Relaxed structures from a DFT study of one added water molecule (whole or as two hydroxyls) in amorphous InGaZnO4 (cooled at 270 K/ps)

They can include metastable forms and reference structures, such as a clean host or a free molecule. Learned potentials proposed many of the starting structures, and made any amorphous part.

A periodic cell (24 Ga, 24 In, 96 O and 24 Zn atoms), relaxed in r2SCAN:
168
Lattice="12.9055 0 0 0 12.9055 0 0 0 12.9055" pbc="T T T"
O 10.648 0.009 0.011
Zn 11.588 1.918 0.007
Ga 3.854 2.738 0.239
O 9.963 5.826 0.3
O 5.988 9.591 0.318
O 0.362 0.965 0.396
In 10.261 7.851 0.452
O 2.977 9.827 0.623
In 3.823 6.112 0.746
Zn 1.456 11.172 0.784
O 5.453 12.493 0.834
O 7.779 3.838 0.882
In 0.489 7.027 0.869
O 0.812 4.936 0.995
O 12.731 10.28 1.081
O 8.484 11.435 1.286
O 8.458 8.593 1.409
O 5.242 2.632 1.507
Zn 9.542 4.288 1.467
O 10.463 2.529 1.628
In 9.611 0.398 1.764
O 2.721 2.328 1.866
O 11.694 7.761 2.02
Ga 1.15 1.244 2.063
O 4.586 7.7 2.081
Ga 6.642 3.583 2.222
In 6.479 8.656 2.213
Ga 3.126 8.88 2.197
O 1.783 12.428 2.229
O 1.704 7.748 2.421
Zn 6.612 11.982 2.366
O 3.567 5.167 2.573
Zn 8.98 10.152 2.739
In 1.721 4.173 2.779
Zn 12.386 9.568 2.835
O 7.962 0.338 2.962
O 0.291 2.595 3.008
O 9.373 5.344 3.055
In 4.409 1.796 3.242
O 11.136 0.378 3.253
O 6.392 5.11 3.269
Zn 10.649 6.708 3.274
O 7.085 10.252 3.445
O 3.713 10.018 3.478
O 10.661 10.303 3.728
O 4.879 12.71 3.694
O 6.623 2.496 3.814
In 11.208 2.516 3.795
In 4.631 6.41 3.894
In 2.869 11.898 3.878
Ga 7.955 6.132 3.956
O 6.485 7.524 4.079
O 9.081 7.717 4.234
In 1.187 7.357 4.436
O 0.673 9.367 4.409
Ga 7.86 1.234 4.507
Ga 11.162 11.943 4.509
O 2.357 0.943 4.566
O 1.508 5.291 4.565
O 9.349 2.208 4.838
O 11.951 7.043 4.778
O 4.152 3.09 4.852
O 3.278 7.734 5.078
O 0.051 11.994 5.104
In 6.053 3.933 5.3
O 10.945 4.178 5.308
In 7.031 9.052 5.431
Ga 3.683 9.508 5.365
Zn 5.598 12.026 5.373
In 10.394 8.668 5.496
Ga 0.884 0.608 5.634
O 7.864 5.161 5.57
O 7.264 0.062 5.84
O 12.616 2.036 5.763
O 2.511 10.884 5.777
O 4.83 5.567 5.869
O 5.328 10.18 5.869
O 10.208 12.622 5.914
Zn 2.832 5.025 5.976
Ga 11.489 5.749 6
Ga 0.629 10.413 6.019
Zn 3.312 1.918 6.111
O 8.729 9.775 6.295
In 9.1 3.58 6.409
O 11.741 9.862 6.37
O 4.734 0.407 6.846
O 6.938 2.662 6.767
Zn 11.076 1.137 6.877
Ga 0.362 3.385 6.874
O 10.188 6.791 6.892
O 2.236 3.37 6.972
O 12.852 5.151 7.118
Zn 8.179 6.351 7.141
In 8.889 11.641 7.116
O 1.946 0.547 7.184
O 6.782 7.727 7.258
Ga 6.492 0.945 7.465
In 4.691 6.932 7.57
O 2.814 6.049 7.684
O 10.215 2.556 7.809
O 3.654 8.777 7.912
O 12.427 0.296 7.984
O 0.813 10.291 8.015
Ga 3.482 12.829 8.095
O 8.126 4.598 8.17
Zn 11.755 9.917 8.253
Zn 1.812 8.498 8.43
O 7.464 12.486 8.385
Ga 1.04 1.268 8.709
O 0.135 2.877 8.681
Zn 6.54 3.53 8.718
Zn 2.833 4.408 8.716
O 0.266 7.462 8.728
O 10.234 11.225 8.72
Zn 10.53 7.05 8.8
Ga 0.29 5.677 8.902
O 6.3 9.953 9.014
O 5.998 1.702 9.129
O 3.388 11.363 9.148
Ga 7.05 8.09 9.25
Ga 4.451 9.84 9.172
O 3.056 1.337 9.26
O 8.589 6.933 9.359
O 4.525 3.979 9.503
O 5.537 7.001 9.538
In 11.064 3.093 9.632
O 11.435 5.385 9.565
O 10.993 8.704 9.58
In 11.495 12.623 9.701
Ga 8.381 5.179 9.914
Ga 6.979 11.504 9.858
Ga 4.471 2.18 10.069
O 1.508 4.957 10.052
In 1.361 11.132 10.057
O 0.758 0.314 10.289
Zn 10.034 10.126 10.422
Zn 12.658 8.269 10.538
O 1.518 9.128 10.469
O 10.55 1.295 10.561
O 6.898 4.384 10.669
Zn 5.195 5.386 10.814
O 9.518 4.076 10.882
O 12.183 11.021 10.857
O 4.349 9.386 11.034
O 8.485 11.39 10.959
O 7.394 8.659 11.081
O 5.741 12.091 11.09
Zn 9.22 0.271 11.553
O 12.239 3.441 11.707
In 11.189 5.251 11.709
O 4.945 1.891 11.826
Ga 5.745 8.317 11.792
Ga 1.558 0.709 11.919
O 2.383 2.304 11.918
Zn 2.682 8.633 11.862
Zn 7.818 3.245 11.977
In 1.429 4.194 11.978
O 2.382 11.936 12.034
O 12.112 7.185 12.072
Ga 6.143 0.578 12.329
O 7.795 1.311 12.261
O 5.323 6.654 12.314
O 10.155 9.649 12.348
O 3.6 4.44 12.451
In 4.428 11.092 12.535
O 2.24 7.002 12.627
In 8.077 10.091 12.666
Zn 11.516 11.131 12.78

A periodic cell (24 Ga, 2 H, 24 In, 97 O and 24 Zn atoms), relaxed in r2SCAN:
171
Lattice="12.9055 0 0 0 12.9055 0 0 0 12.9055" pbc="T T T"
Zn 11.6 1.87 0.013
Ga 3.859 2.779 0.241
In 10.186 7.729 0.332
O 5.977 9.595 0.268
O 0.384 0.944 0.4
O 2.971 9.834 0.62
In 3.742 6.14 0.746
Zn 1.462 11.203 0.771
O 5.459 12.5 0.839
O 7.877 3.916 0.931
O 10.593 5.665 0.87
In 0.406 6.987 0.865
O 0.878 4.926 1.013
O 12.727 10.375 1.094
O 8.487 11.383 1.311
O 8.413 8.519 1.351
O 5.289 2.696 1.494
Zn 9.669 4.123 1.538
O 10.501 2.381 1.702
In 9.631 0.294 1.788
O 2.763 2.334 1.871
O 11.662 7.892 1.942
Ga 1.194 1.241 2.052
O 4.548 7.708 2.09
Ga 6.693 3.627 2.232
In 6.443 8.627 2.164
Ga 3.083 8.893 2.2
O 1.851 12.443 2.212
O 1.678 7.731 2.402
Zn 6.612 11.963 2.376
O 3.583 5.164 2.582
Zn 8.962 10.04 2.715
In 1.739 4.161 2.795
Zn 12.368 9.586 2.805
O 7.952 0.339 2.961
O 0.315 2.561 3.015
Zn 10.669 6.693 3.078
In 4.468 1.805 3.207
O 11.124 0.251 3.298
O 9.411 5.127 3.289
O 6.436 5.156 3.277
O 7.051 10.216 3.409
O 3.668 10.014 3.497
O 10.615 10.234 3.732
O 4.875 12.726 3.697
In 11.263 2.341 3.835
O 6.672 2.539 3.823
In 4.607 6.424 3.902
In 2.865 11.91 3.895
Ga 7.9 6.174 4.04
H 9.882 4.708 4.106
O 6.458 7.55 4.095
O 9.123 7.631 4.053
In 1.162 7.356 4.409
O 0.643 9.36 4.407
Ga 7.886 1.237 4.508
O 2.312 0.932 4.599
O 1.489 5.29 4.567
Ga 11.127 11.833 4.579
O 11.925 6.998 4.676
O 4.172 3.051 4.839
O 9.379 2.19 4.894
O 3.256 7.739 5.1
O 0.016 11.98 5.14
O 10.797 4.256 5.195
In 6.034 3.927 5.333
In 10.35 8.617 5.425
In 6.909 9.121 5.42
Ga 3.623 9.524 5.396
Zn 5.548 12.108 5.414
O 7.836 5.185 5.646
Ga 0.857 0.579 5.681
O 12.585 2.036 5.769
O 2.461 10.903 5.786
O 7.241 0.101 5.853
O 4.782 5.547 5.86
O 5.251 10.263 5.883
O 10.16 12.589 5.934
Zn 2.785 5.046 5.993
Ga 11.474 5.76 5.963
Ga 0.591 10.39 6.021
Zn 3.272 1.933 6.096
O 8.675 9.747 6.223
O 11.657 9.876 6.311
In 9.061 3.564 6.507
O 6.982 2.708 6.804
O 10.188 6.822 6.829
O 4.733 0.463 6.889
Zn 11.042 1.092 6.889
Ga 0.355 3.351 6.918
O 2.222 3.389 6.982
O 12.764 5.099 7.114
In 8.828 11.599 7.11
O 1.939 0.581 7.216
Zn 8.112 6.344 7.22
O 6.636 7.762 7.167
Ga 6.498 1 7.494
In 4.628 6.96 7.541
O 2.764 6.08 7.69
O 10.282 2.565 7.803
O 3.588 8.811 7.873
O 12.429 0.274 7.971
O 0.75 10.24 7.988
Ga 3.478 12.877 8.13
Zn 11.687 9.88 8.202
O 8.266 4.601 8.343
Zn 1.761 8.439 8.409
O 7.447 12.512 8.39
Ga 1.022 1.267 8.743
O 0.115 2.866 8.717
O 0.201 7.417 8.696
O 10.182 11.203 8.703
Zn 2.81 4.458 8.754
Zn 10.479 7.055 8.76
Zn 6.701 3.563 8.884
Ga 0.183 5.637 8.923
O 6.236 10.015 8.982
O 8.464 7.051 9.079
Ga 6.955 8.18 9.132
Ga 4.381 9.859 9.149
O 3.327 11.383 9.132
O 6.022 1.771 9.158
O 3.056 1.365 9.303
O 4.497 4.034 9.544
O 5.462 7.096 9.534
O 11.338 5.372 9.591
O 10.958 8.695 9.557
In 11.008 3.103 9.678
In 11.459 12.602 9.671
Ga 6.945 11.541 9.864
In 1.312 11.107 10.026
Ga 4.472 2.239 10.078
O 1.443 4.96 10.055
Ga 8.448 5.39 10.13
O 0.738 0.295 10.297
O 1.481 9.102 10.436
Zn 10.016 10.119 10.417
O 10.499 1.262 10.516
Zn 12.617 8.229 10.512
O 6.915 4.495 10.73
Zn 5.169 5.428 10.825
O 12.147 11.005 10.827
O 9.502 4.02 10.989
O 7.371 8.667 11.012
O 4.307 9.419 11.011
O 8.446 11.404 10.965
O 5.705 12.136 11.082
H 8.572 7.436 11.277
Zn 9.188 0.292 11.563
O 9.091 6.651 11.581
O 12.205 3.421 11.732
Ga 5.704 8.327 11.723
O 4.942 1.928 11.836
In 11.087 5.235 11.799
Ga 1.573 0.704 11.908
O 2.374 2.311 11.934
Zn 2.636 8.656 11.861
Zn 7.838 3.288 12.015
In 1.387 4.18 11.979
O 12.079 7.149 12.033
O 2.388 11.932 12.015
Ga 6.128 0.607 12.339
O 7.775 1.347 12.278
O 5.261 6.697 12.319
O 10.125 9.627 12.332
O 3.57 4.466 12.45
In 4.417 11.107 12.53
O 2.171 7.031 12.624
In 8.063 10.088 12.656
Zn 11.49 11.097 12.755
O 10.633 12.899 12.9

A periodic cell (24 Ga, 2 H, 24 In, 97 O and 24 Zn atoms), relaxed in HSE06:
171
Lattice="12.9055 0 0 0 12.9055 0 0 0 12.9055" pbc="T T T"
O 10.625 0.021 0.007
Zn 11.616 1.889 0.065
Ga 3.851 2.782 0.253
In 10.189 7.714 0.317
O 6.002 9.601 0.269
O 0.392 0.947 0.416
O 2.982 9.851 0.617
In 3.75 6.144 0.731
O 10.571 5.66 0.843
Zn 1.472 11.22 0.795
O 5.481 12.486 0.82
O 7.873 3.896 0.936
In 0.413 6.982 0.859
O 0.872 4.93 1.005
O 12.724 10.409 1.105
O 8.418 8.508 1.343
O 8.516 11.377 1.313
O 5.275 2.707 1.51
Zn 9.659 4.129 1.547
O 10.502 2.388 1.734
In 9.649 0.293 1.807
O 2.763 2.348 1.899
O 11.663 7.879 1.919
Ga 1.196 1.259 2.066
O 4.56 7.721 2.08
Ga 6.687 3.632 2.233
In 6.456 8.623 2.155
Ga 3.086 8.891 2.181
O 1.844 12.465 2.233
Zn 6.657 11.952 2.339
O 1.666 7.753 2.392
O 3.574 5.197 2.569
Zn 8.968 10.022 2.717
In 1.738 4.178 2.78
Zn 12.362 9.579 2.797
O 7.96 0.353 2.95
O 0.309 2.583 3.013
Zn 10.678 6.705 3.089
In 4.473 1.82 3.216
O 11.113 0.256 3.324
O 9.417 5.138 3.291
O 6.442 5.163 3.269
O 7.052 10.206 3.39
O 3.634 10.041 3.464
O 10.617 10.236 3.741
O 4.837 12.754 3.717
In 11.266 2.343 3.847
O 6.68 2.553 3.824
In 4.617 6.43 3.886
In 2.851 11.934 3.904
Ga 7.903 6.173 4.041
H 9.883 4.717 4.099
O 6.468 7.554 4.08
O 9.128 7.63 4.063
In 1.168 7.351 4.39
O 0.629 9.336 4.415
Ga 7.884 1.242 4.501
O 1.508 5.3 4.546
O 2.271 0.923 4.639
Ga 11.117 11.831 4.593
O 11.935 6.981 4.674
O 9.381 2.182 4.904
O 4.189 3.036 4.856
O 3.263 7.748 5.066
O 10.788 4.256 5.194
O 12.9 11.968 5.17
In 6.036 3.93 5.333
Ga 3.616 9.533 5.329
In 10.34 8.612 5.433
In 6.9 9.117 5.41
Zn 5.536 12.119 5.419
O 7.836 5.181 5.639
Ga 0.835 0.556 5.734
O 7.228 0.12 5.845
O 12.579 2.029 5.78
O 4.793 5.556 5.83
O 5.242 10.254 5.838
O 2.447 10.888 5.762
Zn 2.794 5.029 5.984
Ga 11.473 5.755 5.96
Ga 0.582 10.371 6.015
O 10.15 12.573 5.953
Zn 3.256 1.921 6.096
O 8.659 9.754 6.203
O 11.656 9.839 6.319
In 9.057 3.564 6.498
O 6.974 2.719 6.808
O 10.196 6.825 6.824
O 4.73 0.455 6.916
Zn 11.025 1.101 6.887
Ga 0.347 3.344 6.925
O 2.208 3.38 6.979
O 12.755 5.089 7.116
In 8.826 11.582 7.117
Zn 8.114 6.346 7.215
O 6.634 7.764 7.156
O 1.938 0.57 7.253
Ga 6.498 0.999 7.491
In 4.629 6.97 7.522
O 2.798 6.056 7.673
O 10.275 2.581 7.798
O 3.591 8.793 7.916
O 12.426 0.285 7.968
O 0.748 10.24 7.987
Zn 11.69 9.876 8.204
Ga 3.481 12.886 8.165
O 8.28 4.608 8.331
Zn 1.757 8.459 8.43
O 7.438 12.49 8.375
O 0.1 2.859 8.721
O 0.228 7.392 8.72
O 10.178 11.194 8.701
Ga 1.018 1.271 8.756
Zn 2.819 4.459 8.759
Zn 10.478 7.052 8.76
Zn 6.718 3.561 8.874
Ga 0.178 5.615 8.927
O 6.234 10.005 8.994
O 8.463 7.053 9.074
Ga 6.95 8.171 9.131
O 3.32 11.377 9.142
O 6.035 1.77 9.158
Ga 4.38 9.86 9.166
O 3.067 1.378 9.322
O 5.47 7.077 9.501
O 4.505 4.031 9.551
O 11.338 5.362 9.595
O 10.974 8.687 9.557
In 11.451 12.599 9.646
In 10.992 3.093 9.673
Ga 6.95 11.532 9.865
In 1.303 11.113 10.027
Ga 4.492 2.245 10.081
O 1.435 4.932 10.057
Ga 8.463 5.388 10.118
O 0.749 0.289 10.298
Zn 10.034 10.112 10.421
O 10.475 1.243 10.463
Zn 12.625 8.202 10.514
O 1.467 9.126 10.454
O 6.933 4.499 10.714
Zn 5.203 5.455 10.786
O 12.133 11.032 10.817
O 9.511 4.02 10.98
O 7.372 8.655 11.011
O 4.32 9.418 11.024
O 8.442 11.394 10.972
O 5.7 12.132 11.07
H 8.562 7.431 11.269
Zn 9.19 0.3 11.563
O 9.097 6.658 11.562
O 12.201 3.418 11.744
Ga 5.718 8.338 11.741
O 4.929 1.925 11.844
In 11.093 5.222 11.796
Ga 1.57 0.7 11.916
Zn 2.636 8.676 11.866
O 2.361 2.305 11.969
Zn 7.837 3.294 12.012
In 1.383 4.164 11.981
O 12.087 7.124 12.037
O 2.39 11.938 12.025
O 7.758 1.35 12.239
Ga 6.121 0.604 12.318
O 5.254 6.703 12.304
O 10.131 9.617 12.335
O 3.54 4.461 12.475
In 4.421 11.11 12.527
O 2.183 7.056 12.646
In 8.084 10.083 12.661
Zn 11.488 11.111 12.754

A periodic cell (24 Ga, 24 In, 96 O and 24 Zn atoms), relaxed in HSE06:
168
Lattice="12.9055 0 0 0 12.9055 0 0 0 12.9055" pbc="T T T"
O 10.642 0.055 0.019
Zn 11.614 1.954 0.091
Ga 3.847 2.743 0.249
O 9.95 5.83 0.261
O 6.013 9.594 0.313
O 0.374 0.969 0.421
In 10.263 7.838 0.445
O 2.99 9.844 0.62
In 3.825 6.117 0.732
Zn 1.468 11.19 0.806
O 5.475 12.477 0.816
O 7.778 3.82 0.883
In 0.495 7.011 0.869
O 0.822 4.934 0.99
O 12.723 10.333 1.095
O 8.518 11.427 1.286
O 8.464 8.583 1.399
O 5.233 2.645 1.516
Zn 9.529 4.309 1.464
O 10.463 2.546 1.67
In 9.63 0.395 1.782
O 2.729 2.339 1.896
O 11.694 7.755 1.997
Ga 1.162 1.259 2.085
O 4.596 7.713 2.071
Ga 6.64 3.591 2.221
In 6.49 8.65 2.199
Ga 3.13 8.881 2.181
Zn 6.654 11.97 2.333
O 1.785 12.446 2.251
O 1.691 7.773 2.408
O 3.559 5.199 2.562
Zn 8.986 10.132 2.74
In 1.727 4.183 2.772
Zn 12.381 9.574 2.829
O 7.968 0.352 2.949
O 0.288 2.615 3.004
O 9.361 5.381 3.032
In 4.425 1.808 3.246
O 11.124 0.385 3.28
O 6.39 5.113 3.266
Zn 10.655 6.723 3.283
O 7.084 10.241 3.421
O 3.681 10.043 3.45
O 10.66 10.31 3.739
O 4.845 12.735 3.713
O 6.632 2.509 3.81
In 11.21 2.523 3.804
In 4.64 6.417 3.879
In 2.858 11.919 3.892
Ga 7.955 6.136 3.953
O 6.496 7.527 4.059
O 9.085 7.721 4.247
In 1.191 7.357 4.413
O 0.66 9.35 4.412
Ga 7.858 1.238 4.5
O 1.527 5.305 4.547
Ga 11.149 11.945 4.525
O 2.312 0.933 4.605
O 11.962 7.026 4.773
O 9.35 2.198 4.851
O 4.166 3.073 4.86
O 3.282 7.742 5.043
O 0.025 11.983 5.141
In 6.052 3.937 5.294
O 10.926 4.189 5.277
Ga 3.675 9.515 5.308
In 7.021 9.05 5.417
Zn 5.584 12.037 5.38
In 10.384 8.66 5.507
O 7.864 5.157 5.559
Ga 0.861 0.585 5.689
O 7.25 0.077 5.832
O 12.615 2.036 5.778
O 4.839 5.578 5.843
O 5.32 10.169 5.826
O 2.497 10.867 5.758
O 10.197 12.609 5.937
Zn 2.836 5.017 5.971
Ga 11.494 5.739 5.992
Ga 0.619 10.393 6.015
Zn 3.294 1.907 6.105
O 8.713 9.781 6.272
In 9.097 3.586 6.393
O 11.75 9.804 6.383
O 6.92 2.67 6.766
O 4.73 0.397 6.873
Zn 11.059 1.15 6.874
Ga 0.363 3.369 6.894
O 10.196 6.784 6.886
O 2.231 3.364 6.976
O 12.841 5.131 7.121
Zn 8.178 6.351 7.132
In 8.886 11.621 7.123
O 1.947 0.54 7.221
O 6.779 7.73 7.244
Ga 6.491 0.944 7.461
In 4.696 6.94 7.556
O 2.851 6.029 7.675
O 10.234 2.602 7.787
O 12.426 0.312 7.977
O 3.661 8.761 7.952
O 0.811 10.293 8.022
Ga 3.486 12.838 8.129
O 8.128 4.598 8.154
Zn 11.762 9.895 8.26
Zn 1.812 8.517 8.45
O 7.459 12.467 8.372
Ga 1.039 1.268 8.729
O 0.129 2.869 8.699
Zn 6.543 3.525 8.709
Zn 2.843 4.407 8.724
O 10.231 11.201 8.711
Zn 10.528 7.042 8.797
O 0.296 7.436 8.75
Ga 0.285 5.656 8.907
O 6.299 9.948 9.025
O 6.008 1.695 9.129
Ga 7.048 8.084 9.246
Ga 4.453 9.841 9.188
O 3.38 11.357 9.158
O 3.063 1.343 9.285
O 8.585 6.927 9.346
O 4.535 3.972 9.509
O 5.547 6.99 9.511
In 11.05 3.078 9.628
O 11.437 5.378 9.57
O 11.008 8.685 9.59
In 11.488 12.61 9.665
Ga 8.391 5.17 9.893
Ga 6.988 11.497 9.859
Ga 4.49 2.181 10.072
O 1.5 4.932 10.056
In 1.353 11.136 10.065
O 0.763 0.304 10.294
Zn 10.058 10.118 10.429
O 10.504 1.263 10.469
Zn 12.67 8.232 10.543
O 1.504 9.148 10.488
O 6.912 4.388 10.654
Zn 5.224 5.404 10.789
O 12.162 11.045 10.849
O 9.526 4.072 10.861
O 4.361 9.385 11.046
O 8.485 11.382 10.965
O 7.398 8.651 11.075
O 5.738 12.084 11.079
Zn 9.221 0.287 11.55
O 12.228 3.44 11.729
In 11.187 5.242 11.698
O 4.927 1.883 11.834
Ga 5.759 8.322 11.8
Ga 1.551 0.704 11.93
Zn 2.682 8.653 11.869
O 2.366 2.3 11.956
Zn 7.81 3.249 11.972
In 1.425 4.179 11.98
O 2.382 11.941 12.041
O 12.124 7.154 12.081
O 7.774 1.314 12.222
Ga 6.136 0.573 12.31
O 5.316 6.661 12.304
O 10.162 9.636 12.355
O 3.575 4.437 12.471
In 4.436 11.092 12.532
O 2.249 7.027 12.648
In 8.097 10.087 12.668
Zn 11.508 11.154 12.778

A periodic cell (24 Ga, 2 H, 24 In, 97 O and 24 Zn atoms), relaxed in r2SCAN:
171
Lattice="12.9055 0 0 0 12.9055 0 0 0 12.9055" pbc="T T T"
Zn 11.631 1.926 0.006
Ga 3.877 2.741 0.223
O 9.843 5.918 0.253
H 6.499 6.406 0.29
O 6.052 9.562 0.273
O 0.402 0.969 0.379
In 10.387 7.94 0.414
O 3.017 9.815 0.601
In 3.784 6.121 0.733
H 8.029 6.297 0.769
Zn 1.485 11.154 0.758
O 5.472 12.494 0.83
O 7.85 3.745 0.892
In 0.534 7.015 0.861
O 0.863 4.93 0.989
O 12.746 10.271 1.037
O 7.126 6.541 1.06
O 8.481 11.515 1.191
O 8.678 8.742 1.396
O 5.278 2.627 1.477
Zn 9.597 4.277 1.456
O 10.513 2.542 1.623
In 9.633 0.423 1.746
O 2.761 2.305 1.844
O 4.632 7.677 2.043
O 11.76 7.747 2.012
Ga 1.185 1.228 2.052
In 6.649 8.484 2.098
Ga 6.685 3.544 2.223
Ga 3.204 8.873 2.179
O 1.797 12.404 2.209
Zn 6.642 11.933 2.345
O 1.781 7.725 2.387
O 3.602 5.146 2.552
Zn 9.022 10.263 2.686
In 1.765 4.15 2.777
Zn 12.415 9.594 2.811
O 8.06 0.197 3.04
O 0.33 2.589 2.988
O 9.392 5.352 3.015
O 11.178 0.393 3.229
In 4.459 1.757 3.205
O 6.408 5.002 3.345
Zn 10.661 6.726 3.253
O 7.117 10.169 3.345
O 3.725 10.013 3.471
O 10.693 10.327 3.7
O 4.897 12.676 3.679
O 6.654 2.405 3.785
In 11.252 2.518 3.795
In 4.67 6.389 3.867
In 2.879 11.883 3.865
Ga 7.973 6.088 3.957
O 6.53 7.464 4.042
O 9.1 7.684 4.238
In 1.218 7.361 4.394
O 0.71 9.372 4.366
O 2.356 0.928 4.535
Ga 7.908 1.192 4.516
O 1.53 5.293 4.545
Ga 11.186 11.961 4.487
O 9.377 2.207 4.82
O 4.179 3.053 4.809
O 11.981 7.045 4.751
O 3.315 7.719 5.061
O 0.071 11.984 5.092
In 6.072 3.888 5.275
O 10.975 4.182 5.279
In 7.072 9.044 5.33
Ga 3.716 9.497 5.348
Zn 5.614 12.015 5.365
In 10.412 8.668 5.47
Ga 0.896 0.599 5.624
O 7.899 5.136 5.575
O 12.636 2.038 5.741
O 7.293 0.028 5.847
O 5.372 10.158 5.831
O 2.54 10.872 5.768
O 4.848 5.538 5.851
O 10.232 12.627 5.897
Zn 2.844 5.049 5.963
Ga 11.517 5.753 5.973
Ga 0.66 10.4 5.993
Zn 3.31 1.919 6.069
O 8.746 9.777 6.248
O 11.783 9.827 6.345
In 9.127 3.574 6.394
O 6.971 2.637 6.742
O 4.766 0.396 6.828
Zn 11.096 1.139 6.862
Ga 0.376 3.387 6.855
O 2.251 3.381 6.944
O 10.214 6.783 6.873
O 12.865 5.151 7.108
Zn 8.204 6.346 7.122
In 8.896 11.637 7.082
O 1.981 0.566 7.158
O 6.81 7.729 7.217
Ga 6.517 0.933 7.456
In 4.721 6.941 7.518
O 2.841 6.062 7.674
O 10.256 2.574 7.789
O 12.471 0.304 7.946
O 3.674 8.783 7.872
O 0.844 10.28 7.991
Ga 3.508 12.836 8.069
O 8.12 4.582 8.168
Zn 11.793 9.901 8.226
Zn 1.838 8.479 8.407
O 7.499 12.495 8.381
Ga 1.076 1.281 8.692
O 0.157 2.883 8.667
Zn 6.547 3.525 8.688
Zn 2.848 4.407 8.684
O 0.291 7.449 8.724
O 10.271 11.223 8.668
Zn 10.554 7.044 8.775
Ga 0.301 5.664 8.898
O 6.316 9.962 8.99
O 6.02 1.704 9.116
Ga 4.468 9.848 9.129
O 3.409 11.371 9.121
O 3.082 1.342 9.237
Ga 7.075 8.093 9.195
O 8.608 6.924 9.315
O 4.545 3.97 9.466
O 5.553 7.015 9.498
In 11.084 3.102 9.624
O 11.447 5.383 9.569
O 11.018 8.697 9.556
In 11.527 12.626 9.654
Ga 6.994 11.51 9.839
Ga 8.376 5.182 9.9
O 1.532 4.943 10.033
In 1.39 11.135 10.027
Ga 4.493 2.175 10.057
O 0.79 0.325 10.266
O 1.533 9.128 10.447
Zn 10.051 10.139 10.355
O 10.564 1.288 10.51
Zn 12.68 8.264 10.519
O 6.901 4.42 10.7
Zn 5.172 5.39 10.742
O 12.23 11.039 10.813
O 9.516 4.074 10.869
O 8.511 11.399 10.913
O 7.43 8.644 11.032
O 4.359 9.4 10.995
O 5.761 12.086 11.081
Zn 9.251 0.271 11.53
O 12.229 3.475 11.719
In 11.14 5.268 11.713
Ga 5.762 8.35 11.716
O 4.965 1.885 11.811
Zn 2.698 8.646 11.84
Ga 1.593 0.706 11.899
O 2.405 2.31 11.892
Zn 7.822 3.23 11.956
In 1.439 4.191 11.96
O 2.411 11.931 12.016
O 12.127 7.171 12.068
O 7.814 1.304 12.225
O 5.277 6.676 12.234
Ga 6.165 0.572 12.322
O 10.22 9.707 12.264
O 3.623 4.445 12.435
In 4.466 11.083 12.53
O 2.239 6.996 12.563
In 8.132 10.106 12.622
Zn 11.561 11.175 12.73
O 10.686 0.048 12.896
